Relaxed point defects in Ho2O3 (C2/m)

Each is one defect in a periodic cell, named by the atoms that it adds and removes. Nearby atoms may have rearranged, and its site needn't be the most stable one. Unless it was free, the lattice is the bulk crystal's, which may come from another functional.

Ho in place of one O atom (Ho31O44, charge +4, atomic moments summing to 0.7 μB), loosely relaxed in r2SCAN:
75
Lattice="-5.4193 1.7288 -8.4094 1.5026 -6.9151 -8.4059 -6.9219 -8.6438 -0.0035" pbc="T T T"
Ho -8.304 -10.346 -15.671
Ho -4.773 -6.934 -15.125
O -9.548 -11.894 -14.472
O -4.685 -8.712 -13.932
O -4.644 -5.143 -13.923
O -6.978 -10.397 -13.849
O -6.916 -6.915 -13.819
Ho -9.76 -10.34 -12.703
Ho -6.44 -8.663 -12.572
Ho -6.468 -5.167 -12.558
Ho -2.729 -5.177 -12.627
Ho -6.56 -12.138 -12.541
O -8.842 -12.054 -11.637
O -8.943 -8.633 -11.571
O -2.031 -6.913 -11.474
O -4.514 -8.606 -11.344
O -4.526 -5.179 -11.31
O -4.502 -1.733 -11.27
O -6.813 -3.428 -10.879
O -6.77 -13.824 -10.779
O -6.754 -10.353 -10.8
O -6.788 -6.937 -10.74
Ho -4.603 -10.338 -10.078
Ho -11.534 -8.647 -9.956
Ho -4.645 -6.917 -10.024
Ho -4.791 -3.494 -10.003
Ho -7.787 -8.682 -9.7
Ho -7.826 -5.148 -9.662
Ho -7.847 -12.068 -9.572
Ho -0.977 -6.905 -9.484
O -2.996 -3.573 -8.766
O -9.82 -5.196 -8.706
O -2.977 -10.352 -8.646
O -9.765 -8.481 -8.576
O -2.992 -6.935 -8.593
O -5.484 -12.061 -8.477
O -5.482 -8.636 -8.495
O -5.603 -5.251 -8.479
O -5.434 -15.501 -8.407
O -5.337 -1.74 -8.434
O -7.852 -3.428 -8.263
O -0.905 -8.662 -8.201
O -0.945 -5.16 -8.199
O -7.963 -10.332 -8.02
Ho -3.427 -1.997 -7.425
Ho -10.498 -6.685 -7.323
Ho -2.849 -8.667 -7.213
Ho -2.891 -5.213 -7.231
Ho -5.922 -10.4 -7.017
Ho -5.881 -6.901 -6.964
Ho 0.55 -5.062 -6.673
Ho -6.354 -3.579 -6.735
Ho -8.575 -8.674 -6.568
O -4.095 -3.603 -6.083
O -4.034 -0.035 -6.125
O -3.956 -10.309 -5.976
O -3.969 -6.981 -5.98
O -6.553 -8.638 -5.66
O -6.323 -11.896 -5.494
O -6.316 -5.368 -5.528
O -1.544 -5.148 -5.424
O -8.961 -6.999 -5.217
O -2.022 -1.621 -5.148
Ho -4.296 -8.64 -4.258
Ho -4.334 -5.203 -4.291
Ho -4.243 -1.706 -4.299
Ho -1.092 -3.396 -4.11
Ho -7.984 -8.63 -3.755
O -3.409 -6.92 -3.255
O -3.603 -3.461 -3.149
O -5.966 -8.599 -2.859
O -6.029 -5.195 -2.925
O -1.273 -1.709 -2.359
Ho -6.237 -6.816 -1.521
Ho -2.468 -3.439 -1.209

Ho in place of one O atom (Ho31O44, charge -2, atomic moments summing to 1.3 μB), loosely relaxed in r2SCAN:
75
Lattice="-5.4193 1.7288 -8.4094 1.5026 -6.9151 -8.4059 -6.9219 -8.6438 -0.0035" pbc="T T T"
Ho -8.342 -10.341 -15.576
Ho -4.66 -6.973 -15.23
O -9.485 -11.989 -14.497
O -4.892 -5.147 -14.108
O -4.822 -8.655 -13.887
O -7.084 -10.378 -13.76
O -7.387 -6.901 -13.651
Ho -2.751 -5.177 -13.084
Ho -9.882 -10.574 -12.616
Ho -6.39 -5.183 -12.55
Ho -6.519 -12.1 -12.484
Ho -6.519 -8.619 -12.51
O -8.631 -12.154 -11.635
O -9.032 -8.759 -11.559
O -1.722 -6.826 -11.602
O -4.644 -1.669 -11.282
O -4.562 -8.695 -11.246
O -6.924 -6.916 -10.854
O -6.931 -3.476 -10.854
O -6.607 -13.828 -10.773
O -6.759 -10.308 -10.754
Ho -2.796 -5.167 -10.416
Ho -11.613 -8.668 -9.969
Ho -4.668 -10.342 -9.934
Ho -4.981 -6.981 -9.872
Ho -4.989 -3.39 -9.878
Ho -7.946 -8.677 -9.616
Ho -7.918 -5.181 -9.611
Ho -7.625 -12.017 -9.499
Ho -0.701 -6.975 -9.493
O -2.974 -6.904 -8.819
O -2.974 -3.455 -8.83
O -9.895 -8.645 -8.681
O -2.964 -10.381 -8.623
O -9.886 -5.158 -8.612
O -5.517 -12.066 -8.451
O -5.362 -8.708 -8.285
O -5.411 -1.694 -8.298
O -7.869 -6.944 -8.223
O -5.528 -5.205 -8.225
O -1.007 -5.172 -8.178
O -7.864 -3.444 -8.207
O -7.896 -10.337 -8.118
O -0.984 -8.665 -8.119
Ho -3.035 -8.598 -7.275
Ho -9.878 -6.931 -7.307
Ho -3.043 -1.777 -7.258
Ho -3.06 -5.19 -7.245
Ho 0.791 -5.137 -6.92
Ho -6.151 -10.352 -6.803
Ho -6.22 -6.906 -6.786
Ho -6.229 -3.496 -6.773
O -4.092 -6.921 -6.061
O -4.092 -3.469 -6.071
O -4.056 -0.061 -6.11
O -4.065 -10.42 -6.016
O -6.414 -12.113 -5.557
O -6.282 -8.669 -5.482
O -8.691 -6.907 -5.379
O -6.26 -5.222 -5.437
O -1.922 -1.72 -5.254
O -2.008 -5.211 -5.234
Ho -4.269 -8.714 -4.31
Ho -4.278 -5.148 -4.3
Ho -4.372 -1.541 -4.231
Ho -8.053 -8.643 -4.105
Ho -1.189 -3.468 -4.125
O -3.574 -3.385 -3.145
O -3.856 -6.934 -3.009
O -6.024 -8.731 -2.907
O -6.011 -5.099 -2.872
O -1.366 -1.775 -2.326
Ho -6 -6.922 -1.724
Ho -2.521 -3.436 -1.183
O -0.032 -0.007 -0.052

One interstitial O atom (Ho60O91, charge -2), relaxed in r2SCAN:
151
Lattice="-5.4193 8.6438 -8.4094 -5.4193 -8.6438 -8.4094 -13.8438 0 -0.0071" pbc="T T T"
O -10.828 0.025 -16.792
O -20.215 0.003 -16.563
Ho -22.241 0.032 -15.656
Ho -18.473 0.049 -15.273
O -9.492 -1.727 -14.434
O -16.413 0.008 -14.441
O -9.499 1.715 -14.423
O -18.673 -1.707 -13.949
O -11.755 0.009 -13.935
O -18.706 1.768 -13.936
O -14.244 -1.729 -13.676
O -14.246 1.731 -13.664
O -21.18 -0.002 -13.64
O -21.297 3.307 -13.485
Ho -9.696 -3.452 -12.695
Ho -16.614 -1.724 -12.732
Ho -9.692 0 -12.715
Ho -16.626 1.748 -12.749
Ho -9.685 3.437 -12.726
Ho -13.475 -3.452 -12.477
Ho -20.396 -1.729 -12.517
Ho -13.466 -0.006 -12.526
Ho -13.456 3.446 -12.508
Ho -20.37 1.684 -12.445
O -8.881 -5.177 -11.585
O -15.817 -3.45 -11.587
O -8.882 -1.726 -11.583
O -15.845 0.011 -11.616
O -15.778 3.403 -11.563
O -8.927 5.193 -11.584
O -8.99 1.702 -11.495
O -18.334 -5.179 -11.31
O -11.397 -3.452 -11.252
O -18.335 -1.726 -11.312
O -11.414 -0.023 -11.302
O -18.309 1.715 -11.279
O -11.423 3.469 -11.305
O -18.189 5.193 -11.146
O -13.67 -5.179 -10.839
O -20.605 -3.452 -10.804
O -13.668 -1.721 -10.84
O -20.592 0.004 -10.777
O -13.637 1.741 -10.799
O -20.59 3.436 -10.756
O -13.683 5.19 -10.778
Ho -18.509 -6.882 -9.953
Ho -18.526 -3.452 -9.986
Ho -18.508 -0.022 -9.957
Ho -11.548 1.723 -10.001
Ho -18.516 3.459 -9.964
Ho -11.588 5.19 -9.988
Ho -18.517 6.925 -9.962
Ho -11.634 -5.194 -9.94
Ho -11.632 -1.708 -9.941
Ho -14.799 -6.974 -9.628
Ho -14.802 0.07 -9.631
Ho -7.82 5.192 -9.621
Ho -7.834 -5.175 -9.546
Ho -14.736 -3.452 -9.5
Ho -7.833 -1.728 -9.545
Ho -7.844 1.738 -9.536
Ho -14.746 3.465 -9.549
Ho -14.743 6.92 -9.548
O -9.867 -5.165 -8.678
O -16.781 -3.452 -8.726
O -9.867 -1.738 -8.676
O -9.856 5.192 -8.684
O -16.779 6.938 -8.65
O -16.794 -6.883 -8.642
O -16.795 -0.021 -8.643
O -9.856 1.758 -8.646
O -16.78 3.446 -8.65
O -5.499 -5.167 -8.463
O -5.499 -1.738 -8.463
O -12.243 -6.962 -8.413
O -12.36 -3.45 -8.376
O -12.245 0.06 -8.411
O -5.412 1.716 -8.385
O -12.334 3.469 -8.42
O -5.39 5.193 -8.361
O -12.333 6.911 -8.421
O -14.686 -5.338 -8.299
O -14.686 -1.564 -8.301
O -14.795 1.737 -8.156
O -7.864 3.482 -8.151
O -14.802 5.192 -8.152
O -7.865 6.903 -8.152
O -7.885 -6.909 -8.148
O -7.885 -3.453 -8.125
O -7.886 0.005 -8.145
Ho -9.925 -6.9 -7.27
Ho -9.926 -0.003 -7.269
Ho -9.889 3.474 -7.262
Ho -16.831 5.193 -7.261
Ho -9.89 6.91 -7.263
Ho -16.596 -5.083 -7.194
Ho -9.912 -3.452 -7.232
Ho -16.596 -1.82 -7.195
Ho -16.82 1.708 -7.247
Ho -6.111 -3.451 -6.863
Ho -13.056 1.693 -6.86
Ho -6.136 -6.902 -6.845
Ho -13.154 -5.057 -6.775
Ho -13.153 -1.844 -6.777
Ho -6.134 -0.002 -6.846
Ho -6.155 3.473 -6.822
Ho -13.075 5.194 -6.842
Ho -6.156 6.912 -6.823
O -15.002 -3.449 -6.649
O -10.991 -5.203 -6.058
O -10.99 -1.7 -6.058
O -4.036 -3.451 -6.032
O -4.079 0.026 -6.012
O -10.994 1.733 -6.032
O -4.071 3.468 -6.025
O -10.995 5.191 -6.041
O -6.325 -5.172 -5.536
O -6.325 -1.731 -5.537
O -13.285 -0.027 -5.525
O -6.334 1.732 -5.527
O -13.253 3.45 -5.539
O -6.326 5.193 -5.49
O -12.986 -3.45 -5.271
O -8.828 0.009 -5.253
O -8.823 3.47 -5.267
O -15.738 5.193 -5.263
O -8.838 -3.453 -5.219
O -15.758 1.741 -5.232
O -15.879 -1.562 -5.074
Ho -15.03 -3.45 -4.35
Ho -4.268 -1.695 -4.315
Ho -11.203 -0.007 -4.338
Ho -4.275 1.742 -4.306
Ho -11.193 3.466 -4.32
Ho -11.089 -3.451 -4.215
Ho -8.037 -1.706 -4.098
Ho -8.046 1.746 -4.116
Ho -14.976 3.471 -4.109
Ho -14.943 0.058 -4.036
O -10.354 -1.662 -3.154
O -10.419 1.729 -3.207
O -3.6 0.039 -3.07
O -6.006 -1.735 -2.898
O -12.887 0.026 -2.867
O -5.998 1.769 -2.896
O -8.212 0 -2.387
O -15.174 1.734 -2.369
O -15.172 -1.69 -2.348
Ho -6.118 0.018 -1.601
Ho -2.429 0.002 -1.128
O -4.439 -0.017 -0.232
